Relaxed surfaces of Cu3Ga4Se8 (P-4)

Miller indices refer to the conventional cell with roughly a = 5.5 Å, c = 10.9 Å. A slab's termination, or an adsorbate's site, needn't be the most stable one. Unless it was free, the lattice is the bulk crystal's, which may come from another functional.

A (101) slab with H added as an adsorbate (6 Cu, 8 Ga, 1 H and 16 Se atoms), relaxed in r2SCAN with the first 19 atoms held:
31
Lattice="5.5662 0 0 0 12.2896 0 0 0 23.4834" pbc="T T F"
Se 1.361 0.381 5.839
Se 4.134 6.547 5.82
Se 1.287 4.173 6.934
Ga 2.362 2.098 7.023
Ga 5.205 8.197 7.043
Se 4.05 10.257 6.976
Ga 2.793 5.922 7.687
Ga 5.561 11.985 7.656
Se 4.243 1.683 8.402
Se 1.383 7.752 8.529
Cu 0 3.621 8.922
Cu 2.783 9.614 8.999
Se 4.24 5.489 9.592
Se 1.423 11.52 9.591
Cu 2.783 1.103 10.201
Se 1.392 2.961 10.783
Se 4.227 9 10.798
Ga 2.783 4.894 11.396
Ga 0 10.861 11.487
Se 1.384 6.73 12.041
Se 4.174 0.508 12.059
Ga 2.812 8.567 12.696
Ga 0.088 2.338 12.762
Se 4.214 4.247 13.31
Se 1.367 10.385 13.415
Cu 2.409 0.265 13.576
Cu 5.271 6.363 13.571
Cu 2.7 2.853 14.246
H 4.981 9.059 14.591
Se 4.019 7.943 14.74
Se 0.972 1.595 14.866

A (101) slab (6 Cu, 8 Ga and 16 Se atoms), relaxed in r2SCAN with the first 19 atoms held:
30
Lattice="5.5662 0 0 0 12.2896 0 0 0 23.4834" pbc="T T F"
Se 1.361 0.381 5.839
Se 4.134 6.547 5.82
Se 1.287 4.173 6.934
Ga 2.362 2.098 7.023
Ga 5.205 8.197 7.043
Se 4.05 10.257 6.976
Ga 2.793 5.922 7.687
Ga 5.561 11.985 7.656
Se 4.243 1.683 8.402
Se 1.383 7.752 8.529
Cu 0 3.621 8.922
Cu 2.783 9.614 8.999
Se 4.24 5.489 9.592
Se 1.423 11.52 9.591
Cu 2.783 1.103 10.201
Se 1.392 2.961 10.783
Se 4.227 9 10.798
Ga 2.783 4.894 11.396
Ga 0 10.861 11.487
Se 4.165 0.506 12.07
Se 1.438 6.741 12.098
Ga 0.103 2.339 12.766
Ga 2.914 8.583 12.789
Se 4.266 4.292 13.295
Se 1.341 10.36 13.444
Cu 2.408 0.232 13.593
Cu 5.248 6.453 13.627
Cu 2.725 2.966 14.289
Se 4.404 8.279 14.62
Se 1.027 1.637 14.86

A (101) slab with OH added as an adsorbate (6 Cu, 8 Ga, 1 H, 1 O and 16 Se atoms), relaxed in r2SCAN with the first 18 atoms held:
32
Lattice="5.5662 0 0 0 12.2896 0 0 0 23.4834" pbc="T T F"
Se 0.994 1.612 6.13
Se 4.303 8.207 6.395
Cu 2.705 2.929 6.688
Cu 2.383 0.203 7.392
Cu 5.215 6.424 7.395
Se 1.319 10.333 7.547
Se 4.234 4.264 7.684
Ga 0.085 2.322 8.23
Ga 2.836 8.528 8.246
Se 4.143 0.491 8.911
Se 1.326 6.702 9.003
Ga 0 10.861 9.497
Ga 2.783 4.894 9.587
Se 1.392 2.961 10.201
Se 4.227 9 10.186
Cu 2.783 1.103 10.783
Se 4.24 5.489 11.391
Se 1.423 11.52 11.392
Cu 5.564 3.621 12.085
Cu 2.904 9.721 12.066
Se 1.453 7.848 12.459
Se 4.169 1.736 12.584
Ga 2.784 5.947 13.325
Ga 0.066 12.198 13.345
Ga 5.227 8.301 13.909
Se 1.288 4.199 13.989
Se 4.129 10.396 14.014
Ga 2.728 2.331 14.56
Se 4.208 6.608 15.12
Se 1.392 0.46 15.194
O 3.852 2.927 15.819
H 4.557 2.304 16.025

A (101) slab with OH added as an adsorbate (6 Cu, 8 Ga, 1 H, 1 O and 16 Se atoms), relaxed in r2SCAN with the first 19 atoms held:
32
Lattice="5.5662 0 0 0 12.2896 0 0 0 23.4834" pbc="T T F"
Se 1.361 0.381 5.839
Se 4.134 6.547 5.82
Se 1.287 4.173 6.934
Ga 2.362 2.098 7.023
Ga 5.205 8.197 7.043
Se 4.05 10.257 6.976
Ga 2.793 5.922 7.687
Ga 5.561 11.985 7.656
Se 4.243 1.683 8.402
Se 1.383 7.752 8.529
Cu 0 3.621 8.922
Cu 2.783 9.614 8.999
Se 4.24 5.489 9.592
Se 1.423 11.52 9.591
Cu 2.783 1.103 10.201
Se 1.392 2.961 10.783
Se 4.227 9 10.798
Ga 2.783 4.894 11.396
Ga 0 10.861 11.487
Se 1.315 6.729 11.911
Se 4.179 0.51 12.085
Ga 2.866 8.459 12.727
Ga 0.056 2.378 12.758
Se 4.197 4.307 13.354
Se 1.337 10.269 13.409
Cu 2.376 0.052 13.507
Cu 0.1 6.235 13.936
Se 1.445 1.841 14.626
Cu 2.174 3.988 14.602
Se 4.171 7.873 14.599
O 1.551 5.651 15.121
H 2.234 6.341 15.191

A (101) slab (6 Cu, 8 Ga and 16 Se atoms), relaxed in r2SCAN with the first 18 atoms held:
30
Lattice="5.5662 0 0 0 12.2896 0 0 0 23.4834" pbc="T T F"
Se 0.994 1.612 6.13
Se 4.303 8.207 6.395
Cu 2.705 2.929 6.688
Cu 2.383 0.203 7.392
Cu 5.215 6.424 7.395
Se 1.319 10.333 7.547
Se 4.234 4.264 7.684
Ga 0.085 2.322 8.23
Ga 2.836 8.528 8.246
Se 4.143 0.491 8.911
Se 1.326 6.702 9.003
Ga 0 10.861 9.497
Ga 2.783 4.894 9.587
Se 1.392 2.961 10.201
Se 4.227 9 10.186
Cu 2.783 1.103 10.783
Se 4.24 5.489 11.391
Se 1.423 11.52 11.392
Cu 0.047 3.67 12.094
Cu 2.907 9.703 12.064
Se 1.435 7.827 12.456
Se 4.26 1.722 12.563
Ga 2.809 5.975 13.293
Ga 0.023 12.043 13.328
Ga 5.245 8.241 13.936
Ga 2.399 2.159 13.966
Se 1.308 4.226 14.07
Se 4.108 10.314 14.071
Se 1.395 0.439 15.144
Se 4.171 6.586 15.149

A (102) slab (6 Cu, 8 Ga and 16 Se atoms), relaxed in r2SCAN with the first 15 atoms held:
30
Lattice="5.5662 0 0 0 15.6199 0 0 0 20.1585" pbc="T T F"
Se 4.143 1.874 9.107
Ga 0 3.843 9.123
Se 4.174 5.834 9.118
Se 4.24 9.792 9.142
Se 4.227 13.504 9.114
Ga 0 15.488 9.052
Cu 0 7.808 9.184
Se 1.339 11.614 10.974
Cu 2.783 13.515 11.015
Cu 2.783 1.859 11.076
Se 1.392 3.806 11.114
Ga 2.783 5.834 11.147
Ga 2.783 9.669 11.076
Se 1.423 15.51 11.059
Se 1.326 7.734 11.167
Se 1.603 11.644 6.564
Se 1.197 7.858 6.999
Se 1.295 15.509 7.001
Se 1.298 3.902 7.126
Cu 2.328 1.907 7.635
Ga 2.425 9.706 7.639
Ga 2.468 13.523 7.577
Cu 2.305 5.942 7.694
Cu 5.056 3.883 12.544
Ga 5.14 11.582 12.485
Ga 5.086 15.579 12.493
Se 4.121 5.852 13.082
Se 4.048 9.672 13.118
Se 4.034 1.876 13.187
Se 4.041 13.578 13.18

A (102) slab (6 Cu, 8 Ga and 16 Se atoms), relaxed in r2SCAN with the first 15 atoms held:
30
Lattice="5.5662 0 0 0 15.6199 0 0 0 20.1585" pbc="T T F"
Se 4.034 1.876 5.722
Se 4.041 13.578 5.728
Se 4.121 5.852 5.826
Se 4.048 9.672 5.791
Cu 5.056 3.883 6.364
Ga 5.14 11.582 6.423
Ga 5.086 15.579 6.416
Se 1.326 7.734 7.741
Cu 2.783 1.859 7.833
Se 1.392 3.806 7.794
Ga 2.783 5.834 7.762
Ga 2.783 9.669 7.833
Se 1.423 15.51 7.85
Se 1.339 11.614 7.934
Cu 2.783 13.515 7.894
Se 4.18 1.917 9.808
Se 4.163 5.869 9.816
Cu 0.13 7.796 9.847
Se 4.181 9.794 9.795
Se 4.327 13.468 9.758
Ga 0.078 3.915 9.872
Ga 5.558 15.563 9.881
Ga 2.514 13.524 11.233
Cu 2.369 1.964 11.286
Cu 2.321 5.997 11.252
Ga 2.366 9.721 11.288
Se 1.332 3.939 11.874
Se 1.371 15.524 11.87
Se 1.186 7.871 12.032
Se 1.567 11.701 12.29

A (102) slab with H added as an adsorbate (6 Cu, 8 Ga, 1 H and 16 Se atoms), relaxed in r2SCAN with the first 15 atoms held:
31
Lattice="5.5662 0 0 0 15.6199 0 0 0 20.1585" pbc="T T F"
Se 1.603 11.644 5.314
Se 1.197 7.858 5.749
Se 1.295 15.509 5.751
Se 1.298 3.902 5.876
Ga 2.468 13.523 6.327
Cu 2.328 1.907 6.385
Cu 2.305 5.942 6.444
Ga 2.425 9.706 6.389
Ga 0 15.488 7.802
Se 4.143 1.874 7.857
Ga 0 3.843 7.873
Se 4.174 5.834 7.868
Cu 0 7.808 7.934
Se 4.24 9.792 7.892
Se 4.227 13.504 7.864
Se 1.423 11.624 9.571
Se 1.407 15.529 9.793
Se 1.375 3.76 9.905
Ga 2.739 5.805 9.863
Ga 2.805 9.594 9.874
Cu 2.854 13.539 9.896
Cu 2.967 1.882 9.972
Se 1.293 7.716 9.963
Ga 5.222 11.584 11.093
Ga 5.081 15.557 11.247
Cu 5.052 3.642 11.297
H 4.976 6.646 11.492
Se 3.982 5.651 11.945
Se 4.126 9.695 11.855
Se 4.136 13.51 11.968
Se 3.991 1.757 12.135

A (102) slab with H added as an adsorbate (6 Cu, 8 Ga, 1 H and 16 Se atoms), relaxed in r2SCAN with the first 15 atoms held:
31
Lattice="5.5662 0 0 0 15.6199 0 0 0 20.1585" pbc="T T F"
Se 4.034 1.876 5.722
Se 4.041 13.578 5.728
Se 4.121 5.852 5.826
Se 4.048 9.672 5.791
Cu 5.056 3.883 6.364
Ga 5.14 11.582 6.423
Ga 5.086 15.579 6.416
Se 1.326 7.734 7.741
Cu 2.783 1.859 7.833
Se 1.392 3.806 7.794
Ga 2.783 5.834 7.762
Ga 2.783 9.669 7.833
Se 1.423 15.51 7.85
Se 1.339 11.614 7.934
Cu 2.783 13.515 7.894
Ga 5.528 3.924 9.732
Se 4.183 1.886 9.823
Se 4.155 5.899 9.843
Se 4.163 9.775 9.811
Se 4.305 13.446 9.765
Cu 0.217 7.823 9.87
Ga 5.564 15.517 9.871
Cu 2.388 1.759 11.282
Cu 2.312 6.143 11.251
Ga 2.342 9.687 11.292
Ga 2.508 13.476 11.261
Se 1.487 3.904 11.695
Se 1.305 15.442 11.92
Se 1.124 7.897 12.116
Se 1.571 11.669 12.33
H 0.379 3.814 12.668

A (102) slab with OH added as an adsorbate (6 Cu, 8 Ga, 1 H, 1 O and 16 Se atoms), relaxed in r2SCAN with the first 15 atoms held:
32
Lattice="5.5662 0 0 0 15.6199 0 0 0 20.1585" pbc="T T F"
Se 1.603 11.644 5.314
Se 1.197 7.858 5.749
Se 1.295 15.509 5.751
Se 1.298 3.902 5.876
Ga 2.468 13.523 6.327
Cu 2.328 1.907 6.385
Cu 2.305 5.942 6.444
Ga 2.425 9.706 6.389
Ga 0 15.488 7.802
Se 4.143 1.874 7.857
Ga 0 3.843 7.873
Se 4.174 5.834 7.868
Cu 0 7.808 7.934
Se 4.24 9.792 7.892
Se 4.227 13.504 7.864
Se 1.413 11.654 9.601
Se 1.439 15.499 9.74
Cu 2.871 1.799 9.936
Se 1.397 3.749 9.901
Ga 2.802 9.627 9.909
Cu 2.863 13.548 9.903
Ga 2.807 5.862 9.952
Se 1.282 7.729 9.964
Ga 5.211 11.69 11.16
Cu 5.088 3.892 11.334
Se 4.173 9.722 11.842
Ga 0.045 15.534 11.781
Se 4.167 1.833 11.886
Se 4.181 5.873 11.854
Se 4.123 13.622 11.939
O 1.263 15.37 13.089
H 1.743 0.564 13.271

A (102) slab with OH added as an adsorbate (6 Cu, 8 Ga, 1 H, 1 O and 16 Se atoms), relaxed in r2SCAN with the first 15 atoms held:
32
Lattice="5.5662 0 0 0 15.6199 0 0 0 20.1585" pbc="T T F"
Se 4.034 1.876 5.722
Se 4.041 13.578 5.728
Se 4.121 5.852 5.826
Se 4.048 9.672 5.791
Cu 5.056 3.883 6.364
Ga 5.14 11.582 6.423
Ga 5.086 15.579 6.416
Se 1.326 7.734 7.741
Cu 2.783 1.859 7.833
Se 1.392 3.806 7.794
Ga 2.783 5.834 7.762
Ga 2.783 9.669 7.833
Se 1.423 15.51 7.85
Se 1.339 11.614 7.934
Cu 2.783 13.515 7.894
Se 4.207 1.85 9.801
Se 4.18 5.868 9.812
Cu 0.098 7.821 9.837
Se 4.183 9.803 9.79
Se 4.222 13.492 9.772
Ga 0.057 3.864 9.865
Ga 0.055 15.415 9.958
Cu 2.338 6.046 11.231
Cu 2.409 1.951 11.296
Ga 2.368 9.845 11.316
Se 1.427 3.965 11.8
Ga 2.927 13.637 11.827
Se 1.391 15.569 11.906
Se 1.214 7.915 11.979
Se 1.496 11.756 12.243
O 4.022 14.135 13.165
H 4.494 13.396 13.56

A (102) slab (6 Cu, 8 Ga and 16 Se atoms), relaxed in r2SCAN with the first 15 atoms held:
30
Lattice="5.5662 0 0 0 15.6199 0 0 0 20.1585" pbc="T T F"
Se 1.603 11.644 5.314
Se 1.197 7.858 5.749
Se 1.295 15.509 5.751
Se 1.298 3.902 5.876
Ga 2.468 13.523 6.327
Cu 2.328 1.907 6.385
Cu 2.305 5.942 6.444
Ga 2.425 9.706 6.389
Ga 0 15.488 7.802
Se 4.143 1.874 7.857
Ga 0 3.843 7.873
Se 4.174 5.834 7.868
Cu 0 7.808 7.934
Se 4.24 9.792 7.892
Se 4.227 13.504 7.864
Se 1.428 11.625 9.568
Se 1.44 15.507 9.776
Se 1.393 3.763 9.899
Ga 2.794 9.569 9.882
Cu 2.875 13.513 9.907
Cu 2.913 1.864 9.959
Ga 2.807 5.841 9.954
Se 1.271 7.705 9.967
Ga 5.212 11.601 11.075
Ga 5.131 15.579 11.24
Cu 5.068 3.867 11.329
Se 4.155 5.85 11.87
Se 4.126 9.719 11.852
Se 4.1 1.854 12.038
Se 4.156 13.555 11.968
